Relaxed structures: amorphous Si50La34B16 oxide

A learned potential made each cell by melting and quenching, and DFT then relaxed it at 0 K.

A cell of the glass, with its volume free (B6La12O63Si18), relaxed in r2SCAN+rVV10:
99
Lattice="11.2297 0 0 0 11.2297 0 0 0 11.2297" pbc="T T T"
O 9.624 5.885 0.043
Si 5.372 1.806 0.203
O 9.895 3.264 0.183
O 1.377 4.959 0.279
La 3.338 6.203 0.723
Si 1.914 3.518 0.845
O 6.105 9.641 0.959
La 3.921 10.168 1.346
O 8.768 10.871 1.409
O 3.293 3.826 1.635
O 5.01 1.523 1.75
O 7.281 7.196 1.707
La 10.247 1.561 1.781
O 2.648 8.248 1.882
O 0.902 3.13 2.092
La 10.744 5.349 2.131
O 7.371 1.99 2.75
La 7.592 9.429 2.76
O 7.1 4.693 2.899
Si 7.486 6.281 2.998
Si 5.92 1.244 3.064
O 9.478 3.477 3.097
O 2.587 6.009 3.068
O 3.022 0.061 3.16
O 11.127 0.077 3.244
O 0.4 7.485 3.205
Si 2.013 7.536 3.187
Si 7.928 3.384 3.449
O 5.984 10.924 3.382
O 9.002 6.433 3.537
La 2.462 3.811 3.952
O 6.446 7.035 4.066
O 5.302 2.087 4.343
B 2.796 0.48 4.387
O 9.441 9.529 4.439
O 0.312 5.147 4.537
O 2.679 8.241 4.509
Si 10.678 10.583 4.578
O 2.28 1.656 4.842
O 7.591 3.151 5.031
La 10.366 7.387 5.284
O 0.648 9.609 5.274
B 6.479 7.364 5.385
Si 2.233 9.384 5.542
O 3.063 10.791 5.518
Si 6.395 2.183 5.59
B 0.101 4.538 5.74
O 10.428 0.44 5.759
O 7.677 7.491 6.027
O 5.268 7.706 6.008
O 6.859 0.739 6.073
O 1.044 3.705 6.225
O 5.531 5.448 6.334
O 10.13 4.864 6.42
B 4.668 6.53 6.415
O 5.629 2.934 6.81
O 3.377 6.381 6.78
La 0.972 1.541 6.968
O 2.519 8.878 7.046
La 8.845 0.147 7.445
Si 6.167 4.364 7.369
O 7.77 4.372 7.42
O 0.79 6.894 7.421
O 9.537 8.627 7.388
O 9.713 2.436 7.55
Si 7.95 8.25 7.499
O 7.097 9.61 7.549
La 5.07 10.865 7.531
Si 9.343 3.987 7.587
Si 2.307 7.343 7.607
O 2.906 1.284 8.455
O 0.082 0.011 8.569
O 7.797 7.239 8.734
O 6.628 0.849 8.812
O 5.559 4.674 8.813
O 4.65 9.086 8.86
O 9.796 4.657 9.028
O 2.917 7.364 9.133
La 10.355 7.286 9.35
B 3.856 8.293 9.614
O 0.605 8.88 9.829
Si 0.572 10.466 9.897
B 7.267 0.714 9.976
Si 2.774 1.176 10.043
O 8.464 11.224 9.982
Si 6.047 4.555 10.357
O 7.622 4.273 10.462
O 2.03 11.011 10.479
Si 9.242 4.457 10.59
O 4.265 0.863 10.684
La 6.64 7.978 10.747
O 2.058 2.386 10.882
O 5.208 3.305 10.95
O 9.009 8.823 10.86
O 4.091 8.245 10.953
O 5.54 5.866 11.109
O 10.769 10.93 11.118
O 6.861 1.257 11.163
Si 9.23 10.365 11.189

A cell of the glass, with its volume free (B5La13O63Si18), relaxed in r2SCAN+rVV10:
99
Lattice="11.0026 0 0 0 11.0026 0 0 0 11.0026" pbc="T T T"
Si 6.945 5.455 0.101
O 3.737 3.028 0.227
O 5.51 4.777 0.222
Si 0.604 6.485 0.19
O 4.383 9.057 0.214
La 1.869 9.725 0.316
O 10.051 6.814 0.385
O 10.614 10.153 0.379
O 8.117 4.371 0.53
O 8.224 0.382 0.661
O 1.152 5.032 0.801
O 7.005 6.838 0.995
O 1.461 7.567 1.058
O 2.063 1.164 1.197
B 4.727 9.241 1.535
O 6.113 1.307 1.604
O 6.062 9.15 1.918
Si 7.683 1.141 1.979
Si 8.384 4.131 2.115
O 8.603 2.449 2.308
La 5.037 3.585 2.306
Si 1.732 4.818 2.346
O 3.309 5.177 2.347
Si 6.666 7.64 2.379
O 3.781 9.601 2.418
O 9.71 4.782 2.719
Si 2.13 1.701 2.752
O 1.443 3.216 2.77
O 7.035 4.527 2.874
La 10.349 7.377 2.86
O 7.791 0.02 3.182
O 8.046 7.865 3.156
O 3.636 1.735 3.276
O 5.531 7.121 3.404
O 1.139 5.831 3.458
O 10.239 10.055 3.499
O 1.202 0.685 3.584
O 1.416 8.9 3.56
La 5.307 0.064 3.798
La 3.15 7.348 3.813
O 6.382 2.079 4.167
Si 0.743 10.218 4.198
Si 8.95 10.684 4.296
La 10.249 3.073 4.365
O 9.395 1.01 5.075
O 9.784 6.88 5.104
Si 6.733 3.213 5.224
O 5.378 4.204 5.164
O 8.189 3.896 5.417
O 8.564 9.564 5.362
La 7.445 7.435 5.502
O 5.765 9.683 5.585
O 0.807 10.288 5.804
O 0.811 2.46 5.921
O 3.995 6.263 6.009
O 3.147 8.446 6.135
O 10.837 4.756 6.34
Si 5.05 5.108 6.489
Si 10.401 6.351 6.488
O 6.579 2.642 6.787
B 3.315 7.288 6.798
O 0.738 7.109 6.925
Si 0.69 3.55 7.048
O 6.436 5.716 6.984
O 7.241 0.369 7.092
Si 6.326 9.964 7.088
O 3.487 1.969 7.286
La 9.849 10.363 7.255
B 3.333 3.247 7.491
O 9.162 6.345 7.549
O 7.341 8.765 7.512
La 2.747 10.692 7.513
B 6.91 1.604 7.623
O 2.126 3.965 7.685
O 4.401 4.195 7.703
La 8.102 4.29 8.042
O 2.849 6.928 8.016
O 5.12 10.351 8.105
O 10.666 3.13 8.305
O 0.596 0.616 8.435
Si 1.208 7.701 8.444
O 10.677 8.487 8.6
O 7.032 1.93 8.928
O 2.034 9.042 9.033
Si 0.231 1.919 9.294
O 8.774 10.432 9.423
O 7.423 5.811 9.608
O 1.103 6.471 9.636
La 8.621 7.892 9.568
La 3.524 5.27 9.948
O 1.548 2.519 10.009
O 4.793 7.093 9.976
O 3.409 0.54 10.11
O 6.45 8.893 10.132
La 5.994 0.21 10.206
B 5.277 8.262 10.343
O 10.07 1.598 10.362
Si 9.517 0.083 10.701
Si 2.773 1.836 10.84

A cell of the glass, with its volume free (B6La12O63Si18), relaxed in r2SCAN+rVV10:
99
Lattice="11.2326 0 0 0 11.2326 0 0 0 11.2326" pbc="T T T"
La 4.014 1.974 0.058
O 2.467 4.118 0.133
O 6.439 1.341 0.167
O 5.498 5.971 0.224
O 10.758 1.666 0.331
O 8.964 5.798 0.356
La 7.947 9.956 0.381
Si 0.978 0.917 0.713
Si 5.569 7.528 0.765
Si 9.506 2.399 1.068
O 0.197 6 1.328
O 0.88 10.703 1.314
Si 9.985 5.369 1.53
O 6.965 7.876 1.452
La 0.505 8.505 1.467
O 9.529 8.813 1.637
O 10.116 3.746 1.691
O 4.312 7.762 1.726
O 1.696 1.865 1.859
O 8.941 1.348 2.121
O 4.134 3.185 2.101
La 2.074 4.804 2.405
O 7.532 10.471 2.77
O 9.26 5.799 2.937
O 2.045 7.508 2.923
B 4.498 2.483 3.188
Si 3.629 7.439 3.162
Si 8.532 0.373 3.362
O 3.795 1.166 3.358
Si 2.191 1.58 3.408
La 8.274 8.139 3.44
O 3.979 5.876 3.507
O 9.904 10.903 3.919
O 5.352 2.833 4.147
O 2.098 3.039 4.098
O 1.227 0.546 4.154
O 0.363 5.201 4.174
O 4.34 8.475 4.222
Si 10.019 5.566 4.425
O 7.756 1.181 4.496
Si 11.117 0.037 4.992
O 9.912 7.079 5.014
La 5.698 11.098 5.038
O 7.056 6.421 5.08
O 9.451 4.276 5.228
La 5.237 4.935 5.191
O 6.989 9.046 5.319
O 0.321 9.925 5.713
La 0.544 3.462 5.816
O 2.719 7.262 5.796
Si 3.954 8.259 5.849
O 10.619 1.32 5.881
Si 6.772 7.654 6.095
La 8.311 2.385 6.416
La 0.587 7.758 6.358
O 3.998 9.77 6.4
O 4.425 1.202 6.494
O 5.205 7.398 6.534
B 4.849 2.476 6.614
O 6.078 3.05 6.668
O 3.784 3.487 6.699
O 7.001 0.238 6.951
O 0.339 5.477 7.286
O 7.703 7.616 7.431
O 1.649 2.286 7.743
O 10.06 3.44 7.91
B 7.777 0.002 8.012
Si 3.005 3.117 8.111
La 3.003 11.089 8.096
O 2.228 8.444 8.209
O 9.977 8.799 8.224
O 8.719 0.922 8.382
Si 10.677 4.839 8.45
Si 8.375 8.582 8.511
O 0.598 10.693 8.546
O 7.646 10.005 8.745
O 2.752 4.56 8.771
O 3.936 2.166 9.002
O 9.55 5.876 8.963
La 10.887 1.537 9.092
Si 10.875 9.673 9.339
Si 2.028 8.028 9.714
O 0.342 4.42 9.777
O 7.128 5.385 9.835
O 8.251 7.831 9.983
Si 1.892 4.899 10.107
Si 8.491 6.203 10.117
O 4.314 10.707 10.053
O 2.007 6.505 10.242
O 0.503 8.533 10.172
O 9.921 10.446 10.356
B 4.267 9.459 10.53
O 1.786 1.109 10.569
O 3.043 8.807 10.716
B 6.239 5.014 10.816
O 5.426 8.738 10.859
O 6.1 3.665 11.101
B 6.981 2.539 11.225
O 8.366 2.789 11.211

A cell of the glass, with its volume free (B6La12O63Si18), relaxed in r2SCAN+rVV10:
99
Lattice="11.0195 0 0 0 11.0195 0 0 0 11.0195" pbc="T T T"
O 4.189 0.126 0.272
O 6.562 10.143 0.269
La 2.826 6.757 0.41
O 8.014 7.809 0.359
La 7.985 1.47 0.529
O 0.406 6.975 0.474
O 4.558 8.393 0.454
Si 2.711 0.079 0.944
O 5.223 3.913 0.932
O 10.261 2.17 0.99
O 1.813 1.462 1.1
O 2.215 4.356 1.173
Si 7.476 9.085 1.162
Si 10.249 9.708 1.414
O 8.685 10.162 1.556
B 0.474 7.422 1.757
Si 0.37 1.438 1.87
B 5.199 2.925 1.913
O 6.147 1.975 2.018
La 6.384 6.27 1.983
O 0.052 10.887 2.132
O 10.487 8.328 2.251
O 3.975 5.82 2.358
Si 3.087 4.425 2.52
O 6.79 8.581 2.529
O 2.927 10.701 2.493
O 8.782 5.757 2.618
O 1.526 7.171 2.556
O 4.139 3.117 2.806
O 0.546 2.233 3.269
O 6.854 4.295 3.409
O 9 2.951 3.559
Si 8.445 4.539 3.634
O 2.25 4.567 3.894
Si 3.331 10.796 4.086
O 7.688 0.114 4.246
Si 10.313 2.3 4.322
O 5.457 6.885 4.307
O 4.774 0.506 4.387
La 6.462 2.11 4.545
La 3.025 6.931 4.547
La 9.614 7.324 4.479
O 3.572 9.236 4.481
O 9.976 0.749 4.615
B 8.951 10.819 4.648
La 6.058 9.331 4.79
O 2.188 0.525 4.983
O 9.018 5.029 5.061
O 9.368 9.596 5.079
B 6.459 6.509 5.17
O 7.482 7.379 5.34
O 0.852 7.93 5.484
La 2.254 3.047 5.635
O 10.882 3.071 5.589
O 6.404 5.282 5.821
O 3.69 5.123 6.059
La 0.638 10.262 6.276
O 7.632 1.673 6.617
B 0.58 7.154 6.595
Si 5.112 4.896 6.712
O 10.317 6.791 6.848
O 5.063 8.49 6.771
O 5.221 3.232 6.861
O 10.415 0.752 7.28
La 9.631 4.413 7.293
O 1.684 6.695 7.285
O 6.902 10.176 7.442
O 1.419 4.035 7.571
O 3.503 1.543 7.672
Si 7.279 0.712 7.836
Si 5.815 9.044 8.042
O 5.412 5.693 8.074
Si 4.832 2.346 8.204
Si 1.532 5.451 8.353
O 1.941 10.881 8.488
O 5.956 1.277 8.608
O 0.307 9.064 8.623
B 2.585 1.058 8.669
Si 9.979 1.234 8.718
O 8.133 5.77 8.683
O 6.672 7.896 8.859
O 8.429 0.668 9.041
O 9.985 2.814 9.002
Si 6.641 6.278 8.955
O 0.05 5.486 9.099
O 4.92 9.757 9.196
O 4.771 3.409 9.422
O 2.596 5.475 9.539
O 2.415 1.882 9.687
La 9.816 7.441 9.663
Si 0.777 10.198 9.722
O 10.952 0.609 9.861
O 7.258 3.219 10.422
La 0.957 3.363 10.446
O 6.108 5.641 10.421
Si 5.871 3.987 10.466
Si 4.997 9.793 10.82
O 10.527 9.475 10.877
O 1.896 10.051 10.987
